Relaxed structures from a DFT study of these cases:
- an O vacancy with added SH near the interface of amorphous HfO2 on amorphous In2O3
- an O vacancy near the interface of amorphous HfO2 on amorphous In2O3

They can include metastable forms and reference structures, such as a clean host or a free molecule. Learned potentials proposed many of the starting structures, and made any amorphous part.

A periodic cell (HHf40In52O157S, charge +1), relaxed in r2SCAN:
251
Lattice="11 0 0 0 11 0 0 0 26.2338" pbc="T T T"
O 10.889 9.498 0.007
Hf 7.723 8.14 0.229
Hf 5.55 5.512 0.318
O 9.535 7.17 0.292
O 5.843 9.482 0.257
O 10.981 4.577 0.387
O 3.863 6.474 0.534
O 1.057 0.854 0.56
In 1.792 5.698 0.596
In 9.839 0.231 0.671
O 7.734 0.867 0.761
O 2.712 3.688 0.991
O 2.789 9.699 1.112
In 5.722 0.356 1.39
In 0.746 2.915 1.39
In 4.31 8.313 1.422
O 3.778 1.291 1.593
O 6.456 7.216 1.635
O 8.65 9.343 1.684
O 9.883 2.01 1.909
In 10.713 8.334 1.896
In 7.908 2.898 2.036
O 5.58 4.621 2.09
O 1.506 7.269 2.07
In 2.107 0.174 2.441
O 6.094 2.029 2.646
In 4.188 3.094 2.681
O 0.98 4.768 2.868
O 8.248 4.791 2.924
O 0.171 10.213 3.017
O 5.578 10.186 3.226
O 1.34 1.974 3.278
In 7.444 9.213 3.336
In 6.489 5.956 3.44
O 4.236 7.53 3.407
In 10.121 5.366 3.572
In 2.348 6.477 3.777
O 10.085 7.497 3.785
In 10.26 1.507 3.938
O 8.223 2.091 4.124
O 3.5 4.541 4.144
O 7.177 7.585 4.479
O 2.622 10.595 4.496
In 6.294 0.989 4.578
In 1.594 3.626 4.611
O 4.309 2.025 4.65
O 10.45 3.476 4.844
In 4.176 9.085 4.846
O 7.839 10.495 4.919
In 0.719 9.591 4.976
O 2.191 8.09 5.27
O 6.373 5.02 5.413
O 1.298 5.618 5.524
In 8.219 3.614 5.571
O 9.163 5.5 5.587
O 10.661 0.493 5.681
In 8.945 7.526 5.671
In 4.746 3.732 5.826
In 3.148 0.9 6.129
O 5.03 10.704 6.173
O 6.63 2.391 6.26
O 1.794 2.597 6.417
O 10.313 8.949 6.462
O 4.555 7.93 6.637
In 8.916 10.594 6.649
In 10.751 4.884 6.841
In 2.582 6.765 6.969
In 5.961 6.36 7.143
O 4.118 5.221 7.222
O 7.518 7.923 7.151
In 0.273 1.634 7.499
O 4.145 2.357 7.497
O 9.581 3.147 7.467
O 1.832 10.957 7.611
In 5.941 1.401 7.942
In 5.65 9.364 7.863
O 1.475 5.042 8.1
O 9.924 6.393 8.121
O 7.341 10.779 8.097
O 10.039 0.169 8.373
O 1.595 7.75 8.52
In 0.35 9.399 8.48
In 2.909 3.668 8.556
O 7.229 5.159 8.608
In 8.202 7.208 9.04
O 5.918 7.688 9.096
O 4.651 10.96 9.066
O 1.405 2.225 9.334
In 8.693 3.606 9.377
In 0.484 6.183 9.511
In 2.618 0.444 9.612
O 9.579 8.842 9.644
O 6.563 2.385 9.676
In 8.592 10.814 9.981
O 3.997 4.336 10.143
In 6 4.472 10.205
O 10.413 4.487 10.157
O 1.251 10.063 10.344
O 9.279 1.855 10.627
In 5.506 0.839 10.936
O 6.639 10.03 10.902
In 0.259 2.834 11.081
O 7.939 7.308 11.135
O 3.538 7.419 11.133
In 5.666 8.041 11.146
O 3.55 1.429 11.256
O 7.789 4.276 11.354
O 0.485 7.027 11.394
In 1.916 8.586 11.626
O 5.736 5.96 11.705
O 1.808 4.393 11.805
In 9.701 8.243 11.768
In 3.674 5.503 11.955
O 9.064 10.283 12.015
In 8.245 2.591 12.469
O 6.685 1.181 12.574
O 0.906 1.579 12.753
In 7.619 5.946 12.751
In 2.845 2.646 12.858
O 10.212 3.649 12.927
In 0.212 5.452 12.909
S 3.562 9.745 13.002
O 4.532 3.796 13.119
O 6.079 8.48 13.231
O 0.227 8.988 13.218
In 7.245 10.237 13.203
In 10.512 10.952 13.327
O 9.505 6.783 13.383
H 4.262 0.796 13.813
O 9.262 1.52 14.026
O 3.928 6.192 14.129
O 7.237 3.48 14.239
O 1.612 3.888 14.36
O 3.819 1.287 14.53
Hf 0.116 2.621 14.629
O 6.645 6.052 14.611
O 8.832 9.322 14.649
O 0.8 6.403 14.702
Hf 5.439 4.287 14.841
Hf 4.728 8.065 14.767
In 2.269 10.513 14.872
Hf 10.495 8.009 15.082
O 6.94 0.315 15.17
O 0.517 0.534 15.163
Hf 2.47 5.543 15.525
O 1.309 8.803 15.631
Hf 7.985 2.177 15.652
O 9.697 3.592 15.684
O 6.294 8.436 15.91
O 3.992 9.829 15.938
O 3.647 3.904 15.955
O 9.257 6.483 16.248
Hf 5.049 0.625 16.292
O 5.955 2.581 16.315
O 3.444 7.224 16.361
Hf 7.227 6.791 16.512
Hf 8.158 10.028 16.485
O 9.194 0.793 16.613
O 0.928 2.434 16.64
O 5.77 5.33 16.76
O 10.107 9.283 16.876
Hf 9.441 4.705 17.318
Hf 0.136 0.769 17.442
O 1.784 5.08 17.378
Hf 2.272 8.49 17.394
O 8.092 3.196 17.523
O 6.332 10.729 17.525
O 3.686 1.161 17.606
Hf 2.607 3.147 17.657
O 7.901 8.34 17.795
O 1.596 10.413 17.807
Hf 6.299 3.959 18.053
O 0.701 7.466 18.124
O 7.721 5.59 18.286
O 4.444 3.411 18.571
O 10.665 4.437 18.803
Hf 9.958 8.595 18.831
O 8.556 10.347 18.826
O 1.539 1.646 18.978
O 10.115 1.557 19.058
O 3.2 9.027 19.177
Hf 6.638 9.639 19.153
Hf 2.965 0.131 19.387
Hf 1.254 5.811 19.393
O 5.881 7.812 19.376
O 2.173 3.88 19.638
O 3.188 6.265 19.587
O 9.091 7.183 19.93
O 5.007 10.678 19.916
O 6.168 4.45 20.115
Hf 0.281 2.91 20.156
O 10.571 9.89 20.24
Hf 7.179 6.382 20.256
Hf 8.984 0.58 20.442
Hf 4.135 3.638 20.542
Hf 4.066 7.668 20.522
O 7.244 1.771 20.596
O 0.541 7.402 20.643
O 3.716 1.67 20.781
O 7.237 10.211 21.06
O 0.332 4.888 21.193
O 1.98 10.72 21.212
O 8.476 5.103 21.304
O 9.623 2.459 21.361
Hf 5.664 0.746 21.55
O 5.506 6.648 21.531
Hf 0.888 9.073 21.74
Hf 7.489 3.459 21.846
Hf 9.941 6.505 21.854
O 1.136 2.44 21.998
O 3.236 4.697 21.985
O 7.83 7.564 22.008
O 2.819 8.039 22.055
O 5.411 2.817 22.162
O 9.366 0.09 22.381
O 10.043 8.501 22.642
O 4.288 10.9 22.732
Hf 2.511 1.04 22.829
Hf 8.079 9.533 22.897
Hf 1.357 4.421 23.033
O 6.495 4.763 23.199
O 0.678 6.435 23.211
Hf 10.264 1.75 23.307
Hf 6.526 6.783 23.407
O 6.814 0.297 23.506
O 8.249 2.75 23.527
Hf 4.475 4.381 23.626
O 6.185 8.812 23.643
O 0.852 0.563 23.828
O 3.022 2.805 23.816
O 1.183 9.012 23.826
O 9.232 6.263 23.906
O 10.789 3.623 24.004
O 4.607 6.412 24.014
Hf 2.652 7.29 24.029
O 2.533 5.211 24.508
Hf 5.053 10.284 24.547
Hf 10.492 7.856 24.7
O 8.597 8.991 24.806
O 3.168 0.421 24.869
O 3.543 8.902 24.924
O 9.388 1.081 25.035
Hf 7.461 1.74 25.113
In 9.402 4.705 25.302
O 6.93 6.533 25.439
O 4.992 3.879 25.524
O 5.506 1.123 25.576
O 1.289 7.349 25.609
Hf 1.792 10.093 25.55
In 3.554 2.242 25.878
O 7.856 3.559 26.168

A periodic cell (HHf40In52O157S, charge +1), relaxed in r2SCAN:
251
Lattice="11 0 0 0 11 0 0 0 26.2338" pbc="T T T"
O 10.887 9.509 0.017
Hf 7.71 8.171 0.218
O 5.841 9.505 0.248
Hf 5.495 5.545 0.292
O 9.519 7.18 0.289
O 10.953 4.609 0.449
In 9.823 0.238 0.637
O 1.064 0.858 0.553
O 3.825 6.522 0.558
In 1.761 5.744 0.688
O 7.726 0.885 0.752
O 2.707 3.715 0.984
O 2.802 9.718 1.107
In 5.719 0.38 1.377
In 0.76 2.911 1.364
In 4.32 8.344 1.465
O 3.779 1.315 1.582
O 6.447 7.278 1.669
O 8.657 9.365 1.676
O 9.901 2.009 1.867
In 10.704 8.371 1.908
In 7.924 2.884 2.022
O 5.552 4.659 2.064
O 1.506 7.347 2.142
In 2.125 0.183 2.433
O 6.091 2.059 2.633
In 4.181 3.113 2.678
O 1.037 4.839 2.883
O 8.228 4.742 3.015
O 0.182 10.239 3.062
O 5.583 10.184 3.197
O 1.375 1.995 3.259
In 7.424 9.168 3.305
In 6.467 5.951 3.435
O 4.226 7.53 3.445
In 10.134 5.351 3.563
O 10.018 7.47 3.736
In 2.341 6.501 3.844
In 10.293 1.454 3.881
O 8.25 2.007 4.079
O 3.513 4.536 4.174
In 6.328 0.965 4.539
O 7.131 7.576 4.5
O 2.674 10.571 4.465
O 4.337 2.01 4.631
In 1.582 3.644 4.625
O 10.438 3.458 4.716
In 4.217 9.065 4.89
O 7.852 10.428 4.907
In 0.79 9.633 5.024
O 6.409 4.999 5.399
O 2.221 8.095 5.387
In 8.282 3.597 5.479
O 1.308 5.616 5.586
In 8.95 7.528 5.611
O 10.691 0.492 5.661
O 9.227 5.499 5.651
In 4.787 3.711 5.81
In 3.18 0.897 6.082
O 6.678 2.379 6.212
O 5.085 10.686 6.156
O 1.82 2.6 6.413
O 10.357 8.917 6.453
In 8.954 10.581 6.611
O 4.613 7.889 6.672
In 10.772 4.933 6.963
In 6.043 6.302 7.136
In 2.637 6.758 7.07
O 7.605 7.873 7.161
O 4.184 5.179 7.251
O 9.631 3.102 7.369
In 0.31 1.605 7.483
O 4.182 2.304 7.476
O 1.862 10.912 7.516
In 5.973 1.317 7.842
In 5.757 9.281 7.865
O 1.58 5.079 8.139
O 7.39 10.728 8.073
O 10.13 6.485 8.249
O 10.075 0.125 8.337
In 2.977 3.642 8.527
In 0.297 9.285 8.467
O 7.303 5.091 8.578
O 1.745 7.763 8.763
O 4.702 10.861 8.995
In 8.305 7.124 9.053
O 6.021 7.563 9.068
O 1.487 2.205 9.309
In 8.671 3.392 9.283
In 2.665 0.412 9.487
O 6.64 2.3 9.578
In 0.607 5.98 9.726
O 9.561 8.828 9.685
O 10.41 4.294 9.913
In 8.638 10.76 9.969
O 4.065 4.163 10.183
In 6.056 4.427 10.173
O 1.238 10.115 10.264
O 9.354 1.747 10.613
In 5.609 0.698 10.829
O 6.698 9.889 10.867
O 3.775 7.254 11.043
In 2.136 8.425 11.008
In 0.361 2.887 11.069
In 5.846 7.852 11.123
O 3.653 1.228 11.18
O 7.971 7.199 11.183
O 7.855 4.174 11.254
O 0.482 7.172 11.413
O 1.652 4.751 11.509
O 5.797 5.796 11.814
In 9.697 8.233 11.842
In 3.679 5.347 11.967
O 9.081 10.291 12.042
In 8.297 2.519 12.394
O 6.714 1.142 12.492
O 1.028 1.629 12.715
O 10.24 3.665 12.844
In 7.746 5.697 12.785
In 3.14 2.099 12.977
In 0.27 5.511 12.992
H 5.067 9.312 12.958
S 3.132 9.464 13.033
In 10.653 0.021 13.184
O 4.404 3.685 13.159
O 5.845 8.758 13.247
In 7.361 10.315 13.31
O 9.516 6.697 13.393
O 10.979 9.014 13.421
O 9.282 1.519 13.978
O 7.214 3.53 14.122
O 3.96 6.095 14.228
O 1.539 4.011 14.268
Hf 0.12 2.667 14.6
O 6.729 6.051 14.588
O 3.657 1.12 14.711
Hf 5.386 4.359 14.818
O 0.779 6.48 14.79
O 8.569 9.166 14.792
Hf 4.466 8.043 14.987
In 2.219 10.542 14.991
O 0.456 0.583 15.122
Hf 10.461 8.068 15.145
O 6.915 0.394 15.172
Hf 7.959 2.255 15.588
O 9.681 3.646 15.631
Hf 2.39 5.491 15.557
O 1.258 8.836 15.743
O 3.591 3.883 15.968
O 6.087 8.354 15.958
O 3.882 9.77 16.064
Hf 4.96 0.7 16.23
O 5.918 2.643 16.242
O 9.272 6.518 16.295
O 3.321 7.178 16.447
Hf 7.218 6.825 16.457
Hf 8.101 10.132 16.535
O 9.14 0.893 16.598
O 0.896 2.453 16.614
O 5.724 5.378 16.715
O 10.09 9.465 16.917
Hf 9.429 4.737 17.304
Hf 0.077 0.778 17.42
O 1.698 5.062 17.4
O 8.045 3.255 17.459
Hf 2.203 8.515 17.487
O 6.246 10.713 17.485
O 3.685 1.192 17.662
Hf 2.57 3.137 17.676
O 7.865 8.388 17.765
O 1.569 10.451 17.843
Hf 6.257 4.014 18.019
O 0.611 7.495 18.177
O 7.676 5.63 18.255
O 4.412 3.469 18.566
O 10.604 4.447 18.832
Hf 9.879 8.638 18.816
O 8.471 10.403 18.826
O 1.499 1.678 18.97
O 10.084 1.56 19.054
Hf 6.562 9.678 19.144
O 3.157 9.06 19.252
Hf 2.936 0.167 19.402
Hf 1.198 5.82 19.422
O 5.843 7.841 19.402
O 3.13 6.309 19.569
O 2.14 3.899 19.659
O 9.071 7.192 19.921
O 4.975 10.732 19.92
O 6.151 4.477 20.095
Hf 0.247 2.922 20.16
Hf 7.156 6.406 20.241
O 10.507 9.886 20.246
Hf 8.943 0.602 20.446
Hf 4.109 3.663 20.541
O 7.213 1.797 20.597
Hf 4.033 7.665 20.555
O 0.536 7.397 20.706
O 3.669 1.704 20.802
O 7.197 10.234 21.065
O 0.298 4.9 21.214
O 1.93 10.748 21.225
O 8.443 5.131 21.307
O 9.59 2.48 21.357
Hf 5.641 0.771 21.56
O 5.49 6.646 21.551
Hf 7.466 3.483 21.841
Hf 0.858 9.09 21.754
Hf 9.909 6.527 21.865
O 1.095 2.457 22.015
O 3.214 4.73 21.982
O 7.812 7.594 21.999
O 2.798 8.04 22.092
O 5.389 2.847 22.156
O 9.343 0.111 22.381
O 10.022 8.52 22.657
O 4.264 10.909 22.728
Hf 2.488 1.057 22.831
Hf 8.057 9.553 22.893
Hf 1.331 4.437 23.049
O 6.484 4.77 23.216
Hf 10.247 1.771 23.3
O 0.618 6.431 23.266
Hf 6.545 6.784 23.415
O 6.79 0.315 23.501
O 8.232 2.762 23.515
Hf 4.455 4.405 23.619
O 6.18 8.817 23.657
O 0.831 0.572 23.835
O 3.003 2.826 23.813
O 1.164 9.012 23.844
O 9.16 6.285 23.907
O 10.772 3.636 24.04
O 4.62 6.423 24.064
Hf 2.642 7.298 24.064
O 2.53 5.226 24.498
Hf 5.042 10.297 24.543
Hf 10.479 7.864 24.71
O 8.591 9.022 24.811
O 3.157 0.441 24.864
O 3.533 8.922 24.925
O 9.366 1.092 25.019
Hf 7.447 1.766 25.104
In 9.398 4.744 25.324
O 4.979 3.895 25.519
O 6.914 6.553 25.466
Hf 1.789 10.11 25.55
O 5.495 1.143 25.567
O 1.274 7.353 25.641
In 3.549 2.263 25.869
O 7.865 3.57 26.17

A periodic cell (HHf40In52O157S, charge +2, net moment 1 μB), relaxed in r2SCAN:
251
Lattice="11 0 0 0 11 0 0 0 26.2338" pbc="T T T"
O 10.879 9.502 -0.001
Hf 7.724 8.148 0.21
Hf 5.573 5.488 0.302
O 9.529 7.173 0.279
O 5.833 9.484 0.26
O 10.965 4.591 0.4
In 1.798 5.695 0.547
O 3.881 6.452 0.514
In 9.826 0.239 0.646
O 1.05 0.846 0.566
O 7.715 0.892 0.753
O 2.7 3.688 0.988
O 2.777 9.68 1.113
In 5.708 0.355 1.386
In 0.74 2.918 1.39
In 4.302 8.297 1.378
O 3.764 1.284 1.584
O 6.485 7.205 1.619
O 8.658 9.374 1.655
O 9.889 2.01 1.894
In 10.725 8.337 1.875
In 7.9 2.864 2.012
O 5.563 4.623 2.084
O 1.504 7.24 2.06
In 2.105 0.164 2.433
O 6.073 2.033 2.638
In 4.174 3.088 2.67
O 0.954 4.746 2.883
O 0.186 10.191 3.046
O 8.17 4.687 3.134
O 5.601 10.182 3.238
O 1.339 1.959 3.288
In 7.482 9.216 3.316
In 6.34 6.025 3.442
O 4.28 7.471 3.38
In 10.105 5.377 3.56
O 10.004 7.487 3.72
In 2.349 6.443 3.757
In 10.271 1.466 3.925
O 8.229 1.972 4.062
O 3.48 4.527 4.145
O 7.122 7.617 4.482
O 2.673 10.56 4.477
In 6.309 0.961 4.557
O 4.317 2.015 4.633
In 1.561 3.612 4.621
O 10.4 3.455 4.842
In 4.225 9.05 4.82
In 0.769 9.589 5.002
O 7.841 10.433 4.963
O 2.226 8.056 5.245
In 8.147 3.696 5.288
O 6.314 5.068 5.393
O 1.272 5.605 5.525
O 9.164 5.525 5.616
In 8.908 7.548 5.627
O 10.694 0.475 5.686
In 4.74 3.723 5.809
In 3.176 0.888 6.085
O 6.661 2.443 6.184
O 5.079 10.713 6.189
O 1.825 2.576 6.416
O 10.337 8.901 6.456
O 4.582 7.921 6.625
In 8.964 10.581 6.651
In 10.725 4.856 6.844
In 2.583 6.731 6.947
O 4.124 5.201 7.241
In 5.973 6.345 7.15
O 7.538 7.923 7.173
In 0.308 1.614 7.51
O 4.184 2.324 7.476
O 1.857 10.89 7.539
O 9.719 3.104 7.562
In 5.722 9.349 7.822
In 6.013 1.411 7.859
O 1.486 5 8.093
O 7.389 10.784 8.12
O 9.903 6.282 8.235
O 10.104 0.109 8.384
In 2.943 3.647 8.521
O 1.609 7.702 8.515
In 0.355 9.332 8.482
O 7.238 5.162 8.609
In 8.199 7.192 9.073
O 5.92 7.685 9.093
O 4.702 10.972 9.078
O 1.522 2.145 9.36
In 8.822 3.647 9.391
In 2.666 0.348 9.481
In 0.529 6.128 9.53
O 6.589 2.355 9.634
O 9.591 8.805 9.677
In 8.661 10.812 9.989
O 4.035 4.151 10.18
In 6.032 4.431 10.174
O 10.534 4.444 10.282
O 1.347 10.003 10.332
O 9.355 1.833 10.627
In 5.623 0.839 10.857
O 6.642 9.977 10.969
In 0.389 2.761 11.131
O 3.547 7.309 11.15
In 5.657 7.964 11.14
O 7.884 7.309 11.199
O 7.845 4.26 11.292
O 3.554 1.202 11.438
O 0.485 6.989 11.405
In 1.932 8.495 11.627
O 5.749 5.885 11.732
In 9.686 8.21 11.794
O 1.862 4.294 11.925
H 3.433 0.4 11.997
In 3.693 5.378 11.965
O 9.067 10.269 12.026
In 8.309 2.595 12.439
O 6.72 1.239 12.52
O 0.952 1.515 12.819
In 7.659 5.828 12.774
In 0.222 5.401 12.908
O 10.233 3.594 12.95
S 3.553 9.647 13.076
In 2.866 2.57 13.239
O 4.546 3.717 13.152
O 0.224 8.963 13.21
In 7.232 10.306 13.202
O 5.742 8.684 13.258
In 10.507 10.925 13.349
O 9.511 6.734 13.382
O 9.218 1.501 14.026
O 7.262 3.612 14.197
O 3.946 6.116 14.214
O 1.539 3.87 14.463
O 6.626 6.179 14.578
O 8.781 9.295 14.642
O 3.571 1.215 14.746
Hf 0.049 2.577 14.687
O 0.802 6.412 14.675
Hf 5.415 4.38 14.837
Hf 4.644 8.018 14.981
O 6.89 0.339 15.133
Hf 10.505 8.002 15.079
In 2.257 10.591 15.064
O 0.407 0.493 15.2
Hf 7.93 2.223 15.619
Hf 2.418 5.51 15.566
O 1.318 8.786 15.617
O 9.652 3.601 15.688
O 6.293 8.454 15.921
O 3.633 3.912 15.963
O 3.966 9.752 16.04
Hf 4.973 0.691 16.209
O 5.918 2.626 16.245
O 9.29 6.492 16.252
Hf 7.271 6.819 16.499
O 3.396 7.173 16.452
Hf 8.114 10.072 16.477
O 9.116 0.846 16.607
O 0.867 2.388 16.674
O 5.775 5.391 16.736
O 10.11 9.38 16.877
Hf 9.423 4.702 17.336
O 1.716 5.041 17.392
Hf 2.233 8.496 17.432
Hf 0.053 0.721 17.466
O 8.039 3.217 17.508
O 6.29 10.745 17.486
O 3.706 1.181 17.662
Hf 2.573 3.103 17.668
O 1.627 10.445 17.726
O 7.91 8.363 17.771
Hf 6.264 4.003 18.04
O 0.651 7.466 18.117
O 7.715 5.616 18.27
O 4.412 3.464 18.553
O 10.622 4.435 18.832
Hf 9.921 8.61 18.811
O 8.52 10.373 18.816
O 1.498 1.62 18.997
O 10.066 1.579 19.059
Hf 6.596 9.676 19.125
O 3.135 9.037 19.208
Hf 2.954 0.145 19.387
Hf 1.227 5.802 19.402
O 5.861 7.834 19.351
O 2.146 3.864 19.638
O 3.16 6.269 19.572
O 9.072 7.203 19.925
O 4.979 10.675 19.925
O 6.152 4.473 20.095
Hf 0.254 2.904 20.164
Hf 7.164 6.408 20.247
O 10.578 9.902 20.19
Hf 8.938 0.603 20.44
Hf 4.115 3.655 20.533
Hf 4.048 7.669 20.51
O 7.215 1.794 20.593
O 0.533 7.394 20.644
O 3.708 1.685 20.767
O 7.215 10.233 21.049
O 0.317 4.888 21.201
O 1.962 10.737 21.223
O 8.456 5.121 21.291
O 9.591 2.475 21.367
Hf 5.641 0.762 21.546
O 5.492 6.661 21.514
Hf 0.878 9.08 21.718
Hf 7.473 3.48 21.843
Hf 9.927 6.513 21.847
O 1.107 2.441 22.007
O 3.214 4.708 21.98
O 7.812 7.58 22.001
O 2.808 8.047 22.043
O 5.391 2.841 22.156
O 9.358 0.095 22.364
O 10.034 8.511 22.621
O 4.271 10.917 22.733
Hf 2.482 1.042 22.836
Hf 8.065 9.544 22.883
Hf 1.341 4.423 23.036
O 6.479 4.78 23.192
O 0.667 6.443 23.215
Hf 10.245 1.759 23.305
Hf 6.503 6.8 23.394
O 6.801 0.32 23.501
O 8.231 2.782 23.533
Hf 4.461 4.386 23.614
O 6.175 8.829 23.639
O 0.828 0.576 23.846
O 3.002 2.815 23.812
O 1.175 9.025 23.807
O 9.226 6.272 23.895
O 10.777 3.627 24.015
O 4.585 6.42 23.986
Hf 2.642 7.301 24.01
O 2.515 5.22 24.515
Hf 5.038 10.295 24.539
Hf 10.486 7.864 24.68
O 8.596 9.001 24.789
O 3.15 0.421 24.869
O 3.538 8.903 24.921
O 9.355 1.091 25.024
Hf 7.433 1.757 25.099
In 9.395 4.717 25.295
O 6.919 6.549 25.419
O 4.986 3.87 25.508
Hf 1.781 10.085 25.546
O 5.488 1.124 25.573
O 1.289 7.378 25.604
In 3.538 2.243 25.869
O 7.829 3.599 26.182

A periodic cell (HHf40In52O157S, charge +2, net moment 1 μB), relaxed in r2SCAN:
251
Lattice="11 0 0 0 11 0 0 0 26.2338" pbc="T T T"
Hf 7.718 8.164 0.211
Hf 5.529 5.525 0.283
O 9.523 7.199 0.292
O 5.828 9.508 0.254
O 10.946 4.601 0.386
O 3.843 6.489 0.52
In 9.821 0.249 0.649
O 1.043 0.868 0.554
In 1.77 5.712 0.576
O 7.71 0.9 0.751
O 2.685 3.707 0.982
O 2.771 9.705 1.109
In 5.697 0.38 1.377
In 0.724 2.932 1.375
In 4.297 8.326 1.39
O 3.753 1.308 1.576
O 6.446 7.247 1.618
O 8.645 9.392 1.656
O 9.874 2.027 1.888
In 10.707 8.363 1.878
In 7.888 2.888 2.002
O 5.541 4.657 2.066
O 1.487 7.276 2.07
In 2.092 0.189 2.425
O 6.059 2.062 2.629
In 4.159 3.118 2.656
O 0.932 4.777 2.866
O 0.166 10.225 3.035
O 8.149 4.715 3.123
O 5.575 10.209 3.229
O 1.323 1.986 3.278
In 7.456 9.243 3.31
In 6.316 6.053 3.432
O 4.259 7.502 3.395
In 10.084 5.406 3.554
O 9.994 7.517 3.73
In 2.33 6.48 3.765
In 10.253 1.5 3.92
O 8.21 2.004 4.061
O 3.46 4.558 4.133
O 7.108 7.64 4.475
O 2.648 10.588 4.469
In 6.284 0.991 4.551
O 4.294 2.046 4.624
In 1.544 3.642 4.605
O 10.383 3.49 4.836
In 4.2 9.085 4.83
In 0.741 9.621 4.992
O 7.815 10.464 4.952
In 8.115 3.729 5.278
O 2.198 8.092 5.257
O 6.285 5.101 5.385
O 1.252 5.634 5.516
O 9.135 5.551 5.608
In 8.886 7.574 5.629
O 10.673 0.507 5.678
In 4.712 3.756 5.801
In 3.149 0.923 6.075
O 6.63 2.478 6.175
O 5.047 10.746 6.186
O 1.797 2.608 6.405
O 10.307 8.938 6.452
O 4.554 7.959 6.637
In 8.936 10.626 6.639
In 10.7 4.872 6.829
In 2.549 6.766 6.952
In 5.939 6.378 7.145
O 4.094 5.236 7.229
O 7.499 7.946 7.172
In 0.284 1.648 7.507
O 4.153 2.365 7.478
O 1.832 10.925 7.527
O 9.687 3.131 7.563
In 5.695 9.387 7.839
In 5.984 1.449 7.856
O 1.457 5.033 8.082
O 7.362 10.828 8.093
O 9.902 6.335 8.191
O 10.077 0.143 8.374
In 2.92 3.692 8.524
O 1.605 7.733 8.55
In 0.324 9.355 8.464
O 7.216 5.195 8.602
In 8.194 7.208 9.043
O 4.681 0.018 9.08
O 5.868 7.726 9.119
O 1.504 2.19 9.36
In 8.772 3.655 9.399
In 2.647 0.39 9.46
In 0.489 6.146 9.525
O 6.541 2.42 9.63
O 9.572 8.829 9.67
In 8.648 10.838 9.986
O 3.989 4.318 10.162
In 6.001 4.5 10.179
O 10.49 4.464 10.269
O 1.282 10.083 10.297
O 9.313 1.866 10.629
In 5.62 0.886 10.863
O 6.684 10.058 10.888
In 0.356 2.787 11.138
O 7.897 7.275 11.148
In 5.763 8.068 11.174
O 7.793 4.299 11.324
O 3.541 1.233 11.423
O 0.443 7.018 11.394
O 3.545 7.54 11.388
O 5.699 5.962 11.713
In 1.758 8.622 11.656
In 9.631 8.226 11.8
O 1.838 4.378 11.907
H 3.408 0.418 11.962
In 3.679 5.426 12.027
O 9.063 10.287 12.026
O 6.71 1.25 12.54
In 8.286 2.631 12.458
O 0.935 1.536 12.818
In 7.591 5.893 12.803
O 10.227 3.616 12.948
In 0.188 5.434 12.909
S 3.547 9.612 12.991
O 4.559 3.715 13.14
In 2.866 2.575 13.217
O 6.095 8.549 13.24
O 0.198 8.962 13.212
In 7.238 10.312 13.213
O 9.466 6.759 13.397
In 10.442 10.907 13.431
O 9.22 1.531 14.034
O 7.273 3.626 14.225
O 3.938 6.107 14.155
O 1.561 3.875 14.443
O 3.605 1.15 14.641
O 6.539 6.182 14.624
Hf 0.072 2.588 14.677
O 0.786 6.401 14.69
O 8.882 9.378 14.65
Hf 4.817 7.995 14.808
Hf 5.418 4.338 14.862
In 2.273 10.533 14.972
O 6.923 0.336 15.147
Hf 10.496 8.004 15.111
O 0.453 0.5 15.204
Hf 7.949 2.212 15.635
Hf 2.439 5.536 15.552
O 1.314 8.782 15.617
O 9.67 3.604 15.692
O 3.633 3.897 15.946
O 6.37 8.472 15.923
O 4.039 9.744 15.904
Hf 4.99 0.643 16.182
O 5.929 2.608 16.243
O 9.257 6.488 16.256
O 3.457 7.194 16.364
Hf 8.135 10.059 16.498
O 9.15 0.832 16.607
Hf 7.252 6.811 16.56
O 0.886 2.402 16.667
O 5.779 5.347 16.775
O 10.117 9.34 16.899
Hf 9.427 4.694 17.337
O 1.765 5.055 17.387
Hf 2.288 8.471 17.394
Hf 0.098 0.72 17.456
O 8.061 3.195 17.521
O 6.294 10.733 17.49
O 3.707 1.153 17.613
Hf 2.592 3.103 17.656
O 1.643 10.414 17.735
O 7.924 8.347 17.813
Hf 6.282 3.966 18.065
O 0.695 7.46 18.101
O 7.726 5.591 18.303
O 4.429 3.417 18.559
O 10.651 4.434 18.812
Hf 9.959 8.597 18.838
O 8.53 10.373 18.812
O 1.524 1.615 18.981
O 10.095 1.567 19.053
Hf 6.61 9.666 19.13
O 3.185 9.021 19.174
Hf 2.971 0.129 19.369
Hf 1.248 5.804 19.39
O 5.872 7.821 19.358
O 2.159 3.861 19.63
O 3.181 6.26 19.576
O 9.085 7.189 19.936
O 4.991 10.677 19.921
O 6.148 4.468 20.111
Hf 0.271 2.901 20.152
O 10.576 9.909 20.211
Hf 7.169 6.403 20.261
Hf 8.954 0.6 20.433
Hf 4.119 3.644 20.533
Hf 4.057 7.666 20.515
O 7.223 1.793 20.586
O 0.533 7.412 20.62
O 3.71 1.676 20.772
O 7.223 10.23 21.048
O 0.328 4.894 21.187
O 1.979 10.721 21.206
O 8.463 5.115 21.302
O 9.604 2.472 21.357
Hf 5.65 0.759 21.545
O 5.497 6.664 21.531
Hf 0.886 9.079 21.727
Hf 7.477 3.475 21.843
Hf 9.936 6.512 21.845
O 1.12 2.44 21.993
O 3.225 4.711 21.975
O 7.817 7.579 22.003
O 2.81 8.039 22.048
O 5.397 2.833 22.16
O 9.356 0.099 22.364
O 10.036 8.511 22.625
O 4.278 10.91 22.726
Hf 2.497 1.042 22.818
Hf 8.069 9.546 22.881
Hf 1.35 4.426 23.026
O 6.485 4.777 23.196
O 0.668 6.444 23.203
Hf 10.254 1.755 23.297
Hf 6.519 6.798 23.405
O 6.805 0.318 23.496
O 8.244 2.784 23.531
Hf 4.466 4.387 23.611
O 6.179 8.827 23.644
O 0.837 0.567 23.824
O 3.004 2.817 23.802
O 1.177 9.019 23.814
O 9.221 6.276 23.898
O 10.788 3.624 24.002
O 4.603 6.416 24.024
Hf 2.643 7.299 24.023
O 2.519 5.222 24.503
Hf 5.04 10.298 24.538
Hf 10.481 7.868 24.686
O 8.594 9.008 24.79
O 3.153 0.43 24.859
O 3.535 8.911 24.923
O 9.363 1.091 25.019
Hf 7.438 1.754 25.094
In 9.387 4.699 25.269
O 6.926 6.551 25.433
O 4.973 3.883 25.513
Hf 1.779 10.101 25.536
O 5.486 1.138 25.561
O 1.276 7.368 25.603
In 3.528 2.256 25.861
O 7.834 3.587 26.168
O 10.88 9.517 26.229
